Relaxed structures from a DFT study of randomly placed Al atoms on Hf sites in HfN (Fm-3m); 5.8 per 100 lattice sites, or 12% of the Hf sites

They can include metastable forms, forms that only their symmetry keeps from distorting, and reference structures, such as a clean host or a free molecule. Many lattices were held, and may come from another functional. Learned potentials proposed many of the starting structures, and made any amorphous part.

A periodic cell (12 Al, 92 Hf and 104 N atoms), relaxed in PBEsol with the lattice free:
208
Lattice="6.6839 -8.9178 6.6857 -11.1268 -6.6756 0.0041 4.4579 -6.6805 -11.1345" pbc="T T T"
N -4.435 -15.702 -8.909
Hf -4.437 -13.353 -8.908
N -2.216 -13.369 -8.905
Hf 0.019 -13.368 -8.92
N -4.448 -11.139 -8.907
Hf -2.222 -11.118 -8.887
N 0.014 -11.127 -8.908
Hf 2.235 -11.139 -8.91
Hf 0.004 -8.899 -8.911
Hf 4.45 -8.906 -8.909
N 2.224 -8.773 -8.909
Al 2.23 -6.679 -8.877
N 4.316 -6.68 -8.918
N 6.69 -11.15 -6.832
N 2.223 -6.677 -6.802
Hf -2.21 -17.818 -6.677
N 0.029 -17.821 -6.69
Hf -4.444 -15.587 -6.68
N -2.211 -15.588 -6.692
Hf 0.024 -15.596 -6.696
N 2.252 -15.595 -6.686
N -4.445 -13.362 -6.685
Hf -2.221 -13.352 -6.672
N 0.015 -13.356 -6.683
Hf 2.243 -13.363 -6.682
N 4.469 -13.379 -6.684
Hf 6.695 -13.377 -6.677
N -6.678 -11.119 -6.668
Hf -4.441 -11.124 -6.658
N -2.22 -11.128 -6.652
Hf -0.003 -11.122 -6.658
N 2.234 -11.133 -6.677
Hf 4.472 -11.147 -6.677
Hf -2.228 -8.907 -6.662
Hf 2.217 -8.908 -6.675
N 4.447 -8.916 -6.68
Hf -0.01 -6.69 -6.675
Hf 4.458 -6.68 -6.67
Hf 2.212 -4.441 -6.674
N -4.446 -8.897 -6.487
N -0.007 -8.907 -6.53
Hf 2.256 -20.057 -4.462
N 2.367 -17.827 -4.451
N 8.905 -15.609 -4.46
Hf 4.472 -13.367 -4.455
N 6.689 -13.377 -4.454
Hf 8.903 -13.372 -4.462
Hf -4.457 -13.349 -4.451
Hf 6.696 -11.152 -4.462
Hf 4.456 -8.897 -4.452
N 0.013 -20.044 -4.447
N -2.212 -17.811 -4.446
Hf -0.001 -17.817 -4.445
Al 4.47 -17.827 -4.448
N 6.578 -17.822 -4.442
N 4.477 -15.722 -4.446
N -4.447 -15.59 -4.446
Hf -2.214 -15.58 -4.445
N 0.016 -15.586 -4.448
Hf 2.251 -15.595 -4.45
Hf 6.695 -15.599 -4.449
Hf 0.001 -13.359 -4.441
N 2.243 -13.368 -4.435
Hf -6.662 -11.137 -4.438
Hf -2.228 -11.127 -4.446
Hf 2.212 -11.134 -4.441
N 4.457 -11.139 -4.438
N -4.434 -10.997 -4.433
N -0.02 -10.999 -4.427
Al -4.465 -8.912 -4.379
Al -0.006 -8.907 -4.407
N 2.088 -8.906 -4.429
N -0.008 -6.814 -4.447
N -4.452 -6.702 -4.443
Hf -2.228 -6.683 -4.447
Hf 2.222 -6.68 -4.444
N 4.44 -6.682 -4.432
N 2.229 -4.451 -4.443
Hf -0.003 -4.449 -4.441
N -2.227 -13.339 -4.29
N -6.558 -8.894 -4.325
N -2.256 -8.908 -4.335
N 4.472 -17.819 -2.34
Al -6.668 -8.904 -2.258
N -4.423 -8.902 -2.331
Al -2.2 -8.923 -2.254
N -0.122 -8.912 -2.347
Hf 0.017 -20.049 -2.213
Hf -2.207 -17.815 -2.219
N 0.014 -17.811 -2.214
Hf 2.244 -17.826 -2.206
Hf -4.452 -15.563 -2.213
Hf 0.011 -15.578 -2.207
N 2.241 -15.591 -2.223
Hf 4.456 -15.611 -2.2
N 6.82 -15.599 -2.23
N -2.215 -15.461 -2.218
N 8.918 -13.497 -2.23
Hf 2.22 -13.359 -2.206
N 4.446 -13.38 -2.228
Hf 6.687 -13.379 -2.229
N -4.312 -13.337 -2.225
Al -2.217 -13.345 -2.192
N -0.13 -13.348 -2.221
Hf -4.453 -11.132 -2.217
Hf 0.011 -11.132 -2.202
N 2.217 -11.134 -2.213
Hf 4.43 -11.14 -2.208
N 6.676 -11.13 -2.231
N -6.664 -10.992 -2.224
N -8.766 -8.905 -2.233
Hf 2.22 -8.908 -2.203
N 4.441 -8.903 -2.221
N -6.666 -6.811 -2.234
N -2.236 -6.821 -2.224
Hf -4.449 -6.672 -2.217
Hf -0.005 -6.681 -2.221
N 2.226 -6.688 -2.228
Hf 4.448 -6.678 -2.212
Hf -2.216 -4.465 -2.213
N 0.014 -4.459 -2.233
Hf 2.236 -4.463 -2.226
Hf -0.015 -2.235 -2.224
N -2.222 -11.112 -2.145
N -2.218 -9.016 -0.157
N -2.223 -13.246 -0.12
Al -2.215 -11.124 -0.08
N -6.66 -8.905 -0.147
N -2.215 -17.804 0.008
Hf 0.018 -17.813 0.006
N -4.443 -15.584 0.008
Hf -2.214 -15.593 0.006
N 0.011 -15.588 0.019
Hf 2.234 -15.598 0.014
N 4.45 -15.606 0.025
Hf 0.014 -13.353 0.012
Hf 4.446 -13.377 0.018
N 6.673 -13.374 0.008
Hf -4.444 -13.342 0.001
Hf -6.663 -11.135 -0.001
N -4.313 -11.124 -0.015
N -0.127 -11.133 0.004
Hf 2.212 -11.134 0.017
N 4.451 -11.134 0.016
Hf 6.691 -11.144 0.016
Hf -8.888 -8.898 -0.007
Hf -4.437 -8.91 -0.017
Hf 0.014 -8.92 0.019
Hf 4.446 -8.899 0.007
N -8.909 -6.681 0.009
Hf -6.678 -6.692 -0.015
N -4.445 -6.689 -0.005
Hf -2.218 -6.674 -0.01
N 0.013 -6.694 0.001
Hf 2.245 -6.696 0.005
N 4.461 -6.68 0.004
Hf -4.442 -4.456 -0.014
N -2.221 -4.457 0.013
Hf -0.004 -4.461 -0.011
N -6.666 -4.327 0.007
Hf -2.224 -2.236 -0.002
N 0.001 -2.232 0.003
N 2.235 -4.462 0.144
N 2.236 -13.363 0.176
N 2.241 -8.919 0.186
N -2.212 -11.134 2.071
Hf -2.231 -17.82 2.236
Hf -4.42 -15.588 2.229
N -2.207 -15.589 2.236
Hf 0.004 -15.578 2.238
N -4.436 -13.363 2.228
Hf -2.214 -13.351 2.227
N 0.152 -13.362 2.237
N 4.31 -13.382 2.247
Al 2.232 -13.349 2.238
N 2.234 -11.155 2.243
Hf 4.457 -11.163 2.238
N -6.8 -11.14 2.229
Hf -4.418 -11.134 2.198
Hf 0.007 -11.142 2.219
N 6.68 -11.143 2.237
Hf -6.666 -8.924 2.215
N -4.432 -8.912 2.204
Hf -2.203 -8.92 2.214
N 0.18 -8.927 2.232
N -2.212 -6.681 2.222
Hf 0.017 -6.704 2.224
N 2.241 -6.701 2.231
Hf 4.461 -6.674 2.218
N 0.142 -4.468 2.226
Al 2.23 -4.43 2.218
Al 2.27 -8.916 2.262
N 4.341 -8.925 2.335
N 2.239 -13.377 4.3
N 2.346 -8.93 4.337
N -2.217 -13.367 4.444
Hf -2.194 -11.15 4.447
Hf 0.014 -8.927 4.439
Al 4.428 -8.919 4.387
N 6.537 -8.922 4.445
Hf -2.2 -15.592 4.468
Hf -4.438 -13.367 4.451
Hf 0.009 -13.364 4.455
Hf 2.235 -11.162 4.463
N 4.459 -11.021 4.466
N 4.462 -6.832 4.452
N 0.023 -11.144 4.585
Hf 6.675 -8.923 6.67

A periodic cell (12 Al, 92 Hf and 104 N atoms), relaxed in PBEsol with the lattice free:
208
Lattice="-11.124 -0.0059 -6.6634 -4.4574 8.9038 8.9056 4.4704 8.916 -8.9114" pbc="T T T"
N -6.656 8.908 -13.362
Hf -4.416 8.906 -13.354
N -6.671 6.677 -11.112
Hf -4.428 6.675 -11.094
Hf -6.665 8.918 -11.11
Hf -2.208 8.909 -11.121
N 0.031 8.912 -11.134
Hf -8.875 11.145 -11.115
N -6.65 11.147 -11.113
Hf -4.44 11.138 -11.116
N -4.439 8.914 -10.99
Hf -8.898 4.446 -8.909
N -6.662 4.444 -8.898
N -8.897 6.686 -8.902
Hf -6.644 6.68 -8.878
Hf -2.22 6.671 -8.888
N -4.427 6.824 -8.878
Hf -8.896 8.911 -8.885
N -6.529 8.913 -8.872
Al -4.441 8.945 -8.862
N -2.353 8.9 -8.887
Hf -0.002 8.894 -8.902
N 2.232 8.915 -8.929
N -8.89 11.135 -8.884
Hf -6.662 11.133 -8.897
Hf -2.213 11.137 -8.896
Hf -8.87 13.36 -8.904
N -4.441 11.025 -8.778
N -6.65 13.352 -8.762
N -11.111 2.228 -6.672
Hf -8.869 2.213 -6.682
N -6.641 2.224 -6.671
N -4.283 4.449 -6.675
N -8.878 4.454 -6.664
Hf -6.625 4.463 -6.669
N -11.107 6.683 -6.659
Hf -8.873 6.691 -6.67
N -6.653 6.69 -6.658
Hf -4.434 6.662 -6.678
Hf -0.013 6.692 -6.677
N 2.23 6.671 -6.684
N -8.893 8.909 -6.658
Hf -6.662 8.902 -6.651
Hf -2.217 8.919 -6.682
N -0.006 8.914 -6.679
Hf 2.215 8.907 -6.689
N -4.444 9.002 -6.675
Hf -8.89 11.127 -6.656
Al -4.474 11.097 -6.666
N -2.359 11.14 -6.664
Hf -0.007 11.133 -6.692
N 2.225 11.15 -6.7
N -6.573 11.229 -6.65
N -4.542 13.224 -6.662
N -8.76 13.348 -6.663
Al -6.616 13.307 -6.662
Hf -2.224 13.361 -6.679
N -6.647 15.445 -6.663
N -11.105 15.575 -6.674
Hf -8.863 15.58 -6.68
Al -2.176 4.402 -6.639
N -2.22 6.566 -6.566
N -2.22 4.425 -4.571
N -6.657 13.344 -4.55
N -4.286 2.227 -4.469
Hf -4.428 4.446 -4.47
Hf 0.001 4.453 -4.471
Al -2.257 6.719 -4.49
N -0.154 6.677 -4.456
Hf 2.221 6.663 -4.468
N -4.332 6.798 -4.464
N -2.336 8.808 -4.463
Al -4.412 8.911 -4.468
Hf -0.002 8.895 -4.457
N 2.221 8.905 -4.453
N -4.447 11.001 -4.542
N 0.002 11.143 -4.462
N -2.227 13.356 -4.464
Hf 0.007 13.394 -4.465
N -4.429 15.58 -4.455
Hf -11.127 2.234 -4.422
N -8.883 2.218 -4.433
Hf -6.649 2.218 -4.449
N -11.118 4.458 -4.444
Hf -8.887 4.463 -4.428
N -6.654 4.451 -4.441
Hf -11.132 6.688 -4.441
N -8.891 6.696 -4.432
Hf -6.654 6.698 -4.446
Hf -8.87 8.915 -4.431
N -6.515 8.904 -4.441
Hf -11.106 11.135 -4.436
N -8.901 11.125 -4.434
Hf -6.675 11.113 -4.418
Hf -2.239 11.137 -4.445
Hf -8.879 13.34 -4.425
N -11.136 13.356 -4.443
Hf -4.448 13.354 -4.441
Hf -11.124 15.568 -4.434
N -8.889 15.584 -4.441
Hf -6.653 15.577 -4.443
N -11.22 8.917 -4.333
N -2.208 2.231 -2.413
N -2.225 6.675 -2.389
N -4.453 8.917 -2.357
Hf 0.006 2.225 -2.255
Hf -2.211 4.45 -2.252
N 0 4.451 -2.253
N -13.252 8.912 -2.329
Al -11.151 8.913 -2.251
Hf 0.017 15.607 -2.253
N -6.68 2.229 -2.221
Hf -4.437 2.229 -2.241
Hf -11.127 4.449 -2.2
N -8.9 4.452 -2.2
Hf -6.666 4.462 -2.212
N -4.429 4.46 -2.249
Hf -8.896 6.689 -2.198
N -6.668 6.688 -2.222
Hf -4.437 6.704 -2.224
Hf -0.017 6.684 -2.232
N -11.12 6.8 -2.22
N -9.031 8.912 -2.215
Hf -6.659 8.922 -2.219
Hf -2.24 8.913 -2.217
N -0.001 8.904 -2.231
N -11.132 10.999 -2.214
Hf -8.883 11.13 -2.204
Hf -4.453 11.117 -2.208
N -2.223 11.127 -2.23
Hf 0.001 11.127 -2.218
Hf -11.133 13.348 -2.224
Hf -6.67 13.332 -2.196
N -4.451 13.347 -2.213
Hf -2.227 13.344 -2.234
N -8.901 13.353 -2.198
N 0.011 13.367 -2.223
N -6.671 15.573 -2.206
Hf -4.453 15.577 -2.223
N -2.218 15.588 -2.235
N -6.663 11.128 -2.051
N -11.126 8.909 -0.116
N -4.45 2.228 -0.007
Hf -2.225 2.23 -0.023
Hf -8.904 4.472 0.026
N -6.682 4.457 0.015
Hf -4.452 4.483 -0.013
N -2.233 4.462 -0.02
Hf -0.014 4.467 -0.029
N -13.342 6.674 0.01
Hf -11.113 6.675 0.018
N -8.896 6.684 0.018
Hf -6.677 6.691 0.015
N -4.457 6.709 0.004
Hf -2.226 6.703 -0.01
Hf -13.348 8.899 0.005
Hf -8.885 8.896 0.016
Hf -4.439 8.92 -0.008
Hf -0.006 8.917 -0.001
N -13.334 11.116 0
Hf -11.112 11.126 0.006
N -8.752 11.123 0.023
Hf -2.237 11.122 -0.001
N 0.001 11.132 0.006
Hf -4.461 13.344 0.01
N -2.228 13.35 0.013
Hf -0.011 13.348 0.01
Hf -8.872 13.352 0.02
N -4.458 15.572 0.005
Hf -2.229 15.582 0
N -6.656 9.03 0.146
Al -6.637 11.127 0.104
N -4.569 11.127 0.118
N -6.665 13.239 0.145
N -2.229 8.915 0.16
N -4.465 4.459 2.214
Hf -2.226 4.468 2.214
Hf -8.897 6.692 2.23
Hf -4.449 6.705 2.214
N -6.661 6.838 2.229
N -2.23 6.844 2.219
N -13.331 8.888 2.239
Hf -11.102 8.894 2.232
N -8.751 8.922 2.23
Al -6.647 8.984 2.225
N -4.467 9.011 2.22
N -2.365 11.028 2.227
Hf -8.894 11.138 2.23
N -6.593 11.122 2.24
Al -4.524 11.095 2.226
N -4.557 13.238 2.226
Hf -2.248 13.347 2.238
Al -2.205 8.953 2.254
N -6.656 9.02 4.306
N -4.573 11.134 4.326
N -2.232 4.464 4.434
Hf -6.676 6.676 4.439
N -4.452 6.703 4.426
Hf -2.225 6.69 4.448
Hf -8.894 8.9 4.44
Hf -4.453 8.912 4.444
Al -6.638 11.112 4.362
Hf -2.236 11.142 4.445
N -2.232 13.35 4.442
N -11.123 8.895 4.455
Hf -6.67 8.915 6.662
N -4.451 8.915 6.656
Hf -4.447 8.901 8.877

A periodic cell (12 Al, 92 Hf and 104 N atoms), relaxed in PBEsol with the lattice free:
208
Lattice="-0.001 -8.9114 8.8998 -4.4531 8.9284 8.9173 -13.3496 -2.2304 -2.226" pbc="T T T"
N -8.906 -2.226 -0.165
Hf -11.122 -2.228 -0.016
N -13.343 -2.092 -0.014
N -6.69 -0.011 -0.004
N -13.342 0.018 2.064
Hf -13.344 -6.687 2.234
N -13.356 -4.46 2.229
Hf -11.129 -4.446 2.22
Hf -13.338 -2.211 2.233
N -11.119 -2.216 2.224
Hf -8.911 -2.218 2.208
N -6.693 -2.235 2.217
Hf -4.466 -2.222 2.223
N -2.222 -2.219 2.235
Hf -11.129 0.008 2.23
Hf -6.677 -0.003 2.219
N -4.444 0.004 2.243
Hf -2.214 0.018 2.221
Hf -13.337 2.225 2.242
N -11.134 2.224 2.223
Hf -8.916 2.215 2.228
N -6.67 2.236 2.238
Hf -4.438 2.228 2.239
N -8.905 -4.453 2.357
N -8.896 -0.005 2.368
Hf -11.139 -6.7 4.447
N -6.823 -4.458 4.439
N -8.903 -2.212 4.439
Hf -13.344 0.003 4.441
N -10.987 0.006 4.447
Hf -2.206 2.236 4.444
Hf -6.686 -6.688 4.451
N -8.908 -6.572 4.452
Hf -13.335 -4.45 4.474
N -10.985 -4.455 4.457
Al -8.91 -4.488 4.451
Hf -4.45 -4.464 4.466
N -2.227 -4.457 4.461
N -13.353 -2.223 4.462
Hf -11.126 -2.222 4.455
Hf -6.675 -2.22 4.459
N -4.45 -2.233 4.453
Hf -2.225 -2.224 4.463
Al -8.902 0.024 4.455
N -6.817 0.003 4.457
Hf -4.44 0.006 4.472
N -2.217 0.01 4.457
N -8.906 2.117 4.458
Hf -15.563 2.243 4.453
Hf -11.135 2.228 4.453
Hf -6.678 2.239 4.473
N -4.444 2.234 4.466
Hf -13.365 4.46 4.468
Hf -8.924 4.47 4.477
N -6.694 4.46 4.467
Hf -4.447 4.462 4.469
N -13.357 -6.69 4.597
N -15.574 0.007 4.605
N -13.347 2.237 4.59
N -8.908 -4.462 6.53
N -8.902 0.009 6.55
N -9.029 -8.994 6.676
Al -11.162 -8.906 6.705
Hf -6.695 -8.903 6.681
N -11.228 -6.782 6.677
N -2.222 -6.812 6.684
Al -13.326 -6.737 6.706
Hf -8.907 -6.694 6.68
N -6.694 -6.684 6.672
Hf -4.458 -6.69 6.671
N -13.45 -4.57 6.698
Hf -6.671 -4.459 6.675
Hf -2.214 -4.471 6.682
Hf -11.133 -4.443 6.681
N -4.435 -4.448 6.68
Hf -13.339 -2.224 6.672
N -11.121 -2.229 6.676
Hf -8.912 -2.224 6.67
N -6.677 -2.226 6.681
Hf -4.439 -2.216 6.694
N -15.551 -2.117 6.685
Al -15.513 0.042 6.681
Hf -11.131 -0.001 6.667
Hf -6.671 0.005 6.689
N -4.438 0.015 6.689
Hf -2.212 0.011 6.7
N -13.456 0.094 6.678
N -15.465 2.146 6.687
Al -13.385 2.167 6.682
N -11.29 2.227 6.676
Hf -4.441 2.238 6.7
Hf -8.913 2.252 6.679
Hf -15.583 4.486 6.687
N -13.374 4.462 6.687
Hf -11.143 4.458 6.69
N -8.912 4.467 6.676
Hf -6.697 4.465 6.694
N -4.463 4.463 6.696
Hf -8.915 6.682 6.687
Hf -4.455 6.706 6.706
N -13.259 -8.835 6.756
N -2.206 -2.232 6.843
N -6.676 2.244 6.838
Al -13.304 -8.881 8.833
N -11.225 -8.911 8.781
N -2.217 -8.903 8.772
N -13.34 -6.788 8.807
N -15.573 0.012 8.779
N -13.351 2.239 8.763
Hf -8.906 -8.905 8.891
Hf -4.453 -8.909 8.893
Hf -11.122 -6.682 8.906
N -8.901 -6.684 8.894
Hf -6.673 -6.685 8.896
N -4.436 -6.678 8.907
Hf -2.222 -6.693 8.9
Hf -13.335 -4.454 8.912
N -11.122 -4.461 8.9
Hf -8.904 -4.46 8.891
N -6.677 -4.444 8.911
Hf -4.448 -4.449 8.901
N -2.093 -4.391 8.912
Al -2.161 -2.364 8.909
Hf -15.575 -2.218 8.908
N -13.35 -2.232 8.904
Hf -11.126 -2.232 8.89
N -8.892 -2.227 8.9
Hf -6.666 -2.21 8.909
N -4.269 -2.225 8.91
Hf -13.346 0.005 8.925
N -11.121 0.006 8.896
Hf -8.899 0.003 8.918
Hf -4.436 0.008 8.908
N -6.673 0.159 8.918
Hf -11.14 2.244 8.901
N -8.786 2.236 8.905
Al -6.71 2.242 8.913
Hf -15.578 2.251 8.925
N -4.419 2.255 8.922
N -6.669 4.337 8.919
Hf -17.786 4.475 8.913
N -15.563 4.478 8.898
Hf -13.355 4.473 8.893
N -11.143 4.473 8.902
Hf -8.918 4.469 8.896
Hf -4.447 4.49 8.912
Hf -11.148 6.697 8.904
N -8.909 6.701 8.915
Hf -6.669 6.72 8.91
N -4.451 6.706 8.925
Hf -4.449 8.908 8.914
N -2.212 -2.223 10.983
N -6.671 2.241 11.001
N -15.559 -6.679 11.129
N -2.081 -6.676 11.111
Hf -11.142 -4.461 11.131
N -8.895 -4.45 11.139
Hf -2.214 -4.467 11.142
Hf -15.578 -4.449 11.148
N -13.365 -4.441 11.145
Hf -6.658 -4.438 11.137
N -4.436 -4.447 11.137
N -15.575 -2.215 11.137
Hf -13.36 -2.216 11.137
Hf -8.906 -2.212 11.142
N -6.675 -2.211 11.127
Hf -4.446 -2.21 11.122
Hf -11.136 0.012 11.138
N -8.893 0.01 11.134
Hf -6.666 0.01 11.126
N -4.451 0.019 11.134
Hf -13.352 2.239 11.139
N -11.138 2.24 11.139
Hf -8.919 2.232 11.132
Hf -4.437 2.242 11.145
Hf -11.14 4.464 11.123
N -8.901 4.468 11.145
N -4.454 4.479 11.147
Hf -15.587 0.014 11.156
N -13.366 0.005 11.152
N -15.573 2.246 11.151
Hf -6.67 4.474 11.153
N -11.146 -2.221 11.272
N -15.581 -4.432 13.368
N -11.143 -4.324 13.365
Hf -15.591 -2.205 13.363
Al -11.181 -2.215 13.407
N -9.058 -2.225 13.373
Hf -6.682 -2.223 13.361
N -4.453 -2.213 13.363
N -11.149 -0.113 13.373
Hf -17.787 0.017 13.357
Hf -13.372 0.024 13.365
Hf -8.925 0.01 13.365
Hf -4.453 0.023 13.367
N -8.909 2.237 13.361
Hf -6.682 2.239 13.383
N -4.456 2.249 13.371
N -13.276 -2.208 13.482
N -15.582 0.009 13.499
N -6.688 0.008 13.486
N -11.274 -2.206 15.487
N -15.469 -2.11 15.575
Al -13.374 -2.129 15.556
N -6.695 -2.083 15.594
N -8.791 0.006 15.583
Al -6.681 0.015 15.587
N -4.58 0.022 15.595
